Relaxed structures: Fm-3m VN(100) on Cmcm ScSi(001)

7 cells of VN(100) on 3 of ScSi(001), with [001] along [100]; the film is strained by +3.3% and −2.8% in the plane and +0.2% along its normal. The learned potential PET-MAD placed the film on the substrate, for up to three pairs of terminations. DFT then relaxed up to 6 Å on each side of the interface, with the rest of the substrate held and the rest of the film rigid, and the same atoms of each slab alone.

The interface (42 N, 21 Sc, 21 Si and 42 V atoms), relaxed in r2SCAN+rVV10:
126
Lattice="3.986 0 0 -1.993 14.8274 0 0 0 38.4" pbc="T T F"
Si 1.994 0.595 7.41
Si 0 5.537 7.41
Si 1.994 10.479 7.41
Sc 1.992 3.578 7.534
Sc -0.001 8.52 7.534
Sc 1.992 13.462 7.534
Sc 0.001 1.357 9.287
Si 0 4.139 9.32
Sc 1.994 6.299 9.287
Si 1.994 9.082 9.32
Sc 0.001 11.242 9.287
Si 0 14.024 9.32
Si 1.993 0.769 11.152
Sc 1.993 3.53 11.151
Si 0 5.711 11.152
Sc 0 8.473 11.151
Si 1.993 10.654 11.152
Sc 1.993 13.415 11.151
Sc 0 1.376 12.966
Si 0 4.145 12.966
Sc 1.993 6.319 12.966
Si 1.993 9.088 12.966
Sc 0 11.261 12.966
Si 0 14.03 12.966
Si 2.022 0.809 14.792
Sc 1.956 3.581 14.829
Sc 0.002 8.514 14.806
Si 1.994 10.677 14.788
Sc 2.025 13.454 14.777
Si -0.043 5.76 14.85
Sc 0.079 1.401 16.608
Sc -0.013 11.313 16.58
Si 0.094 14.049 16.626
Si -0.116 4.171 16.722
Sc 1.923 6.357 16.715
Si 2.005 9.13 16.655
Si 2.269 0.711 18.449
Si 1.904 10.747 18.407
Sc 1.773 3.52 18.493
Si -0.139 5.832 18.585
Sc 0.02 8.752 18.607
Sc -1.708 13.506 18.594
N -0.696 5.388 20.351
N 1.291 3.413 20.578
N 1.193 7.634 20.581
N -0.653 9.556 20.641
N 1.169 11.914 20.672
N -0.971 13.914 20.674
N 3.253 1.361 20.765
V 1.33 5.601 20.819
V 1.35 9.852 20.808
V -0.812 11.632 20.811
V 0.965 14.292 20.839
V 1.246 1.317 20.854
V 3.297 3.27 20.9
V -0.823 7.364 20.866
V -0.743 9.833 22.633
V 1.261 3.359 22.685
V 3.193 5.495 22.651
V 1.207 7.428 22.655
V 1.19 11.65 22.66
V -0.856 14.028 22.65
V 3.184 1.106 22.78
N 3.229 3.344 22.808
N 1.203 5.401 22.78
N -0.778 7.606 22.796
N 1.246 9.603 22.803
N -0.803 11.89 22.798
N 1.14 13.883 22.809
N 1.189 1.279 22.851
N 3.194 1.212 24.838
N 1.212 3.435 24.784
N 3.209 5.525 24.751
N 1.212 7.587 24.785
N -0.775 9.77 24.784
N 1.198 11.798 24.802
N -0.812 14.018 24.804
V 1.21 1.464 24.947
V 3.206 3.515 24.929
V 1.223 5.546 24.911
V -0.782 7.76 24.925
V 1.223 9.692 24.857
V -0.798 12.009 24.917
V 1.174 13.925 24.869
N 1.205 1.015 26.844
V 3.198 1.015 26.844
V 1.205 3.133 26.844
N 3.198 3.133 26.844
N 1.205 5.251 26.844
V 3.198 5.251 26.844
N -0.788 7.37 26.844
V 1.205 7.37 26.844
V -0.788 9.488 26.844
N 1.205 9.488 26.844
N -0.788 11.606 26.844
V 1.205 11.606 26.844
V -0.788 13.724 26.844
N 1.205 13.724 26.844
N 3.199 1.021 28.877
N 1.206 3.139 28.877
N 3.199 5.257 28.877
N 1.206 7.375 28.877
N -0.787 9.493 28.877
N 1.206 11.612 28.877
N -0.787 13.73 28.877
V 1.205 1.021 28.986
V 3.198 3.14 28.986
V 1.205 5.258 28.986
V -0.788 7.376 28.986
V 1.205 9.494 28.986
V -0.788 11.612 28.986
V 1.205 13.731 28.986
V 3.196 1.006 30.788
V 1.204 3.124 30.788
V 3.197 5.242 30.788
V 1.203 7.36 30.788
V -0.79 9.479 30.788
V 1.203 11.597 30.788
V -0.79 13.715 30.788
N 1.207 1.012 31.035
N 3.2 3.13 31.035
N 1.207 5.248 31.035
N -0.786 7.366 31.035
N 1.207 9.485 31.035
N -0.786 11.603 31.035
N 1.207 13.721 31.035

The strained slab of Fm-3m VN(100) alone (42 N and 42 V atoms), relaxed in r2SCAN+rVV10:
84
Lattice="3.986 0 0 -1.993 14.8274 0 0 0 24" pbc="T T F"
N 3.398 1.618 6.743
N 1.405 3.707 6.76
N -0.589 5.678 6.757
N 1.405 7.779 6.786
N -0.588 9.779 6.803
N 1.405 11.914 6.896
N -0.587 14.27 6.882
V 1.406 1.737 7.101
V 3.398 3.697 7.06
V 1.404 5.763 7.068
V -0.588 7.655 7.078
V 1.404 9.81 7.089
V -0.589 11.738 7.101
V 1.408 14.526 7.076
V -0.588 14.258 8.835
V 3.404 1.302 8.867
V 1.402 3.429 8.851
V -0.586 5.779 8.878
V 1.405 7.663 8.902
V -0.588 10.095 8.906
V 1.405 11.868 8.932
N 1.41 1.455 9.045
N 3.397 3.614 8.961
N 1.407 5.6 8.971
N -0.588 7.847 8.999
N 1.405 9.798 8.969
N -0.588 12.149 9.028
N 1.406 14.073 8.978
N 3.403 1.434 10.995
N 1.399 3.618 10.967
N -0.585 5.746 10.974
N 1.407 7.784 10.993
V 1.403 9.902 11.038
N -0.589 9.987 10.982
N 1.403 12.018 11.019
N -0.584 14.255 10.997
V 1.418 1.65 11.149
V 3.389 3.727 11.114
V 1.41 5.7 11.098
V -0.586 7.981 11.139
V -0.593 12.262 11.137
V 1.411 14.162 11.087
N 1.406 1.232 13.041
V 3.399 1.232 13.041
V 1.406 3.35 13.041
N 3.399 3.35 13.041
V -0.587 5.468 13.041
N 1.406 5.468 13.041
N -0.587 7.587 13.041
V 1.406 7.587 13.041
V -0.587 9.705 13.041
N 1.406 9.705 13.041
N -0.587 11.823 13.041
V 1.406 11.823 13.041
V -0.587 13.941 13.041
N 1.406 13.941 13.041
N 3.4 1.238 15.073
N 1.407 3.356 15.073
N -0.586 5.474 15.073
N 1.407 7.592 15.073
N -0.586 9.71 15.073
N 1.407 11.829 15.073
N -0.586 13.947 15.073
V 1.406 1.238 15.182
V 3.399 3.357 15.182
V 1.406 5.475 15.182
V -0.587 7.593 15.182
V 1.406 9.711 15.182
V -0.587 11.829 15.182
V 1.406 13.948 15.182
V 3.397 1.223 16.984
V 1.405 3.341 16.984
V -0.589 5.459 16.984
V 1.405 7.577 16.984
V -0.589 9.695 16.984
V 1.405 11.814 16.984
V -0.589 13.932 16.984
N 1.408 1.229 17.231
N 3.401 3.347 17.231
N 1.408 5.465 17.231
N -0.585 7.583 17.231
N 1.408 9.702 17.231
N -0.585 11.82 17.231
N 1.408 13.938 17.231
